Relaxed structures from a DFT study of CH3NCH2 adsorbed on Al/Co-terminated CoAl(110)

They can include metastable forms and reference structures, such as a clean host or a free molecule. Learned potentials proposed many of the starting structures, and made any amorphous part.

A slab (Al32C2Co32H5N), relaxed in rev-vdW-DF2 with the first 32 atoms held:
72
Lattice="9.8332 0 0 -3.2777 9.2708 0 0 0 22.5" pbc="T T F"
Al 0 0 6
Co 2.458 0 6
Al 4.917 0 6
Co 7.375 0 6
Co -0.819 2.318 6
Al 1.639 2.318 6
Co 4.097 2.318 6
Al 6.555 2.318 6
Al -1.639 4.635 6
Co 0.819 4.635 6
Al 3.278 4.635 6
Co 5.736 4.635 6
Co -2.458 6.953 6
Al 0 6.953 6
Co 2.458 6.953 6
Al 4.917 6.953 6
Co 0.819 1.159 8.007
Al 3.278 1.159 8.007
Co 5.736 1.159 8.007
Al 8.194 1.159 8.007
Al 0 3.477 8.007
Co 2.458 3.477 8.007
Al 4.917 3.477 8.007
Co 7.375 3.477 8.007
Co -0.819 5.794 8.007
Al 1.639 5.794 8.007
Co 4.097 5.794 8.007
Al 6.555 5.794 8.007
Al -1.639 8.112 8.007
Co 0.819 8.112 8.007
Al 3.278 8.112 8.007
Co 5.736 8.112 8.007
Co 2.452 0.003 9.988
Al 4.92 0.005 9.985
Co -0.808 2.314 9.995
Al 1.638 2.312 10.021
Co 4.092 2.323 9.998
Al 6.571 2.312 10.016
Al -1.635 4.633 10.001
Co 0.843 4.641 10.032
Al 3.274 4.641 10.015
Co 5.72 4.645 10.022
Co 2.454 6.934 10.027
Co 7.367 6.948 10.001
Al -0.012 6.957 10.02
Al -3.276 9.263 10.01
Co 4.11 9.268 9.982
Al 4.913 6.942 10.05
Co 0.815 1.124 11.936
Co 5.739 1.121 11.927
Co 7.427 3.489 11.936
Co -0.846 5.761 11.933
Co 0.836 8.168 11.905
Co 2.542 3.45 12.006
Al 3.303 8.125 12.033
Co 5.762 8.127 11.955
Al 3.289 1.146 12.114
Al 8.192 1.167 12.138
Al 5.032 3.398 12.074
Al 0.035 3.472 12.109
Co 4.07 5.655 12.077
Al 6.55 5.791 12.147
Al -1.61 8.088 12.138
Al 1.529 5.9 12.227
H 2.452 3.583 13.621
C 3.362 4.421 13.58
N 2.865 5.728 13.664
H 4.025 4.122 14.411
H 2.874 7.558 14.708
C 3.142 6.505 14.878
H 4.208 6.447 15.151
H 2.524 6.12 15.705

A slab (Al32C2Co32H5N), relaxed in rev-vdW-DF2 with the first 32 atoms held:
72
Lattice="9.8332 0 0 -3.2777 9.2708 0 0 0 22.5" pbc="T T F"
Al 0 0 6
Co 2.458 0 6
Al 4.917 0 6
Co 7.375 0 6
Co -0.819 2.318 6
Al 1.639 2.318 6
Co 4.097 2.318 6
Al 6.555 2.318 6
Al -1.639 4.635 6
Co 0.819 4.635 6
Al 3.278 4.635 6
Co 5.736 4.635 6
Co -2.458 6.953 6
Al 0 6.953 6
Co 2.458 6.953 6
Al 4.917 6.953 6
Co 0.819 1.159 8.007
Al 3.278 1.159 8.007
Co 5.736 1.159 8.007
Al 8.194 1.159 8.007
Al 0 3.477 8.007
Co 2.458 3.477 8.007
Al 4.917 3.477 8.007
Co 7.375 3.477 8.007
Co -0.819 5.794 8.007
Al 1.639 5.794 8.007
Co 4.097 5.794 8.007
Al 6.555 5.794 8.007
Al -1.639 8.112 8.007
Co 0.819 8.112 8.007
Al 3.278 8.112 8.007
Co 5.736 8.112 8.007
Al 0.003 0 10.003
Co 2.481 0.007 10.027
Co 7.366 0.015 10.007
Al 1.63 2.321 10.023
Co 4.09 2.299 10.027
Al 6.55 2.313 10.044
Co 9.006 2.316 10.001
Al -1.638 4.631 10.008
Co 0.814 4.637 9.993
Al 3.281 4.638 9.988
Co 5.747 4.637 9.985
Al -0.006 6.943 10.015
Co -2.455 6.953 9.999
Co 2.45 6.951 9.987
Al 4.923 6.954 10.017
Al 1.641 9.268 10.039
Co 0.796 1.129 11.932
Co 2.477 3.532 11.912
Co 7.398 3.501 11.946
Co -0.829 5.769 11.935
Co 4.094 5.763 11.922
Co 5.772 8.129 11.939
Co 5.716 1.059 12.041
Co 0.893 8.074 12
Al 0.025 3.459 12.133
Al 4.944 3.49 12.058
Al 1.638 5.795 12.14
Al 6.548 5.809 12.135
Al -1.601 8.108 12.114
Al 3.349 8.051 12.081
Al 3.196 1.249 12.24
Al 8.174 1.162 12.15
N 4.501 0.916 13.628
C 1.053 8.754 13.877
H 1.912 8.344 14.443
H 0.141 8.551 14.472
H 4.801 2.771 14.619
C 4.798 1.691 14.841
H 5.787 1.417 15.245
H 4.029 1.495 15.608
